Relaxed point defects in K3NaSe2O8 (P-3m1)

Each is one defect in a periodic cell, named by the atoms that it adds and removes. Nearby atoms may have rearranged, and its site needn't be the most stable one. Unless it was free, the lattice is the bulk crystal's, which may come from another functional.

One Se vacancy (K18Na6O48Se11, charge -4, atomic moments summing to 1.7 μB), loosely relaxed in r2SCAN+rVV10:
83
Lattice="8.6742 5.008 0 0 10.0161 0 0 0 14.8365" pbc="T T T"
O 5.778 3.349 0.036
K 2.868 4.988 0.004
K 8.669 5.039 0.005
O 2.896 8.354 0.036
K 5.8 9.992 0.006
O 0.011 3.337 0.105
Se 5.735 6.655 1.572
Se 2.934 11.664 1.566
Se 8.673 11.744 1.556
O 2.975 3.199 2.134
O 7.063 5.85 2.137
O 4.387 5.87 2.138
O 1.361 5.988 2.118
O 5.695 8.206 2.142
O 1.607 10.856 2.128
O 4.281 10.881 2.138
O 7.308 11 2.115
O 8.673 13.298 2.138
K 5.783 3.345 2.622
K 2.89 8.349 2.621
K 8.666 8.338 2.818
Na 2.932 5.033 3.702
Na 0.007 9.964 3.691
Na 5.734 10.053 3.7
O 1.365 4.144 4.842
O 0.025 1.715 4.873
K 2.594 1.859 4.914
K 0.011 6.352 4.894
K 6.124 6.883 4.93
O 7.296 9.192 4.852
O 7.102 4.129 5.143
O 1.573 9.12 5.149
O 4.43 4.113 5.198
O 2.89 6.801 5.167
O 4.245 9.102 5.186
O 5.782 11.827 5.163
Se 5.782 3.35 5.778
Se 2.896 8.342 5.778
K 0.006 0.687 7.244
K 2.184 4.597 7.227
K 6.449 9.634 7.241
O 2.865 8.349 7.413
O 5.826 13.365 7.413
O 5.739 6.66 7.499
O 2.913 11.67 7.495
O 8.67 11.681 7.49
O 8.643 8.272 7.857
Se 0 6.697 9.115
Se 5.772 6.669 9.123
Se 2.906 11.674 9.12
O 0.007 8.242 9.724
O 4.246 10.917 9.747
O 2.914 3.191 9.766
O 1.335 5.946 9.764
O 4.439 5.909 9.766
O 7.085 5.875 9.764
O 5.761 8.202 9.771
O 1.599 10.879 9.77
O 7.338 10.964 9.774
K 5.776 3.343 9.928
K 2.903 8.343 9.928
K 0.002 3.335 10.173
Na 0.001 0.004 11.121
Na 2.888 5.005 11.122
Na 5.789 10.014 11.123
K -0.001 6.676 12.253
K 5.782 6.675 12.261
K 2.894 11.682 12.258
O 4.435 4.107 12.608
O 7.131 4.123 12.61
O 2.878 6.786 12.616
O 1.543 9.128 12.615
O 4.24 9.121 12.605
O 5.788 11.792 12.619
O 1.356 4.124 12.669
O 8.671 6.778 12.672
O 7.322 9.127 12.677
Se 2.89 8.346 13.226
Se 5.786 13.353 13.226
Se 0.005 3.336 13.292
O 0.001 6.76 14.748
O 5.731 6.657 14.764
O 2.944 11.665 14.758

One Se vacancy (K18Na6O48Se11, charge -3, atomic moments summing to 2.5 μB), loosely relaxed in r2SCAN+rVV10:
83
Lattice="8.6742 5.008 0 0 10.0161 0 0 0 14.8365" pbc="T T T"
O 5.785 3.345 0.018
K 2.86 4.986 0.021
K 8.668 5.046 0.022
O 2.899 8.35 0.017
K 5.802 9.991 0.023
O 0.015 3.335 0.064
Se 5.74 6.66 1.574
Se 2.926 11.669 1.569
Se 8.671 11.741 1.558
O 2.968 3.204 2.133
O 4.392 5.874 2.13
O 7.068 5.859 2.138
O 1.357 5.983 2.117
O 5.699 8.21 2.139
O 1.598 10.866 2.129
O 4.273 10.884 2.134
O 7.308 10.995 2.111
O 8.672 13.296 2.134
K 5.783 3.347 2.622
K 2.888 8.35 2.622
K 8.667 8.34 2.851
Na 2.931 5.033 3.705
Na 0.004 9.979 3.701
Na 5.736 10.052 3.703
O 0.021 1.717 4.931
K 2.596 1.859 4.93
O 1.374 4.154 4.883
K 0.01 6.362 4.902
K 6.117 6.881 4.941
O 7.288 9.197 4.889
O 7.103 4.128 5.147
O 1.571 9.117 5.148
O 4.43 4.116 5.207
O 2.892 6.799 5.175
O 4.245 9.104 5.193
O 5.78 11.827 5.17
Se 5.782 3.351 5.782
Se 2.894 8.341 5.779
K 0.009 0.562 7.23
K 2.28 4.654 7.211
K 6.366 9.685 7.221
O 2.858 8.351 7.415
O 5.831 13.366 7.418
O 5.731 6.658 7.509
O 2.925 11.666 7.508
O 8.671 11.675 7.502
O 8.653 8.254 7.741
Se 0.001 6.696 9.123
Se 5.766 6.665 9.129
Se 2.91 11.672 9.128
O 0.006 8.235 9.74
O 2.898 3.193 9.763
O 1.331 5.93 9.763
O 4.443 5.91 9.788
O 7.095 5.886 9.755
O 5.779 8.203 9.764
O 1.587 10.891 9.764
O 4.241 10.918 9.774
O 7.344 10.945 9.771
K 5.775 3.34 9.922
K 2.903 8.343 9.921
K 0.002 3.332 10.083
Na 0 0.002 11.12
Na 2.889 5.005 11.124
Na 5.788 10.013 11.126
K 5.779 6.672 12.263
K 2.896 11.679 12.261
K 8.673 11.688 12.255
O 0 1.793 12.65
O 1.338 4.109 12.646
O 4.442 4.1 12.616
O 7.119 4.115 12.612
O 2.88 6.8 12.621
O 1.554 9.125 12.62
O 4.23 9.109 12.611
O 5.793 11.806 12.624
O 7.338 9.117 12.658
Se 2.889 8.346 13.222
Se 5.786 13.353 13.223
Se 0.004 3.336 13.268
O 0.002 6.754 14.749
O 5.745 6.663 14.765
O 2.929 11.67 14.76
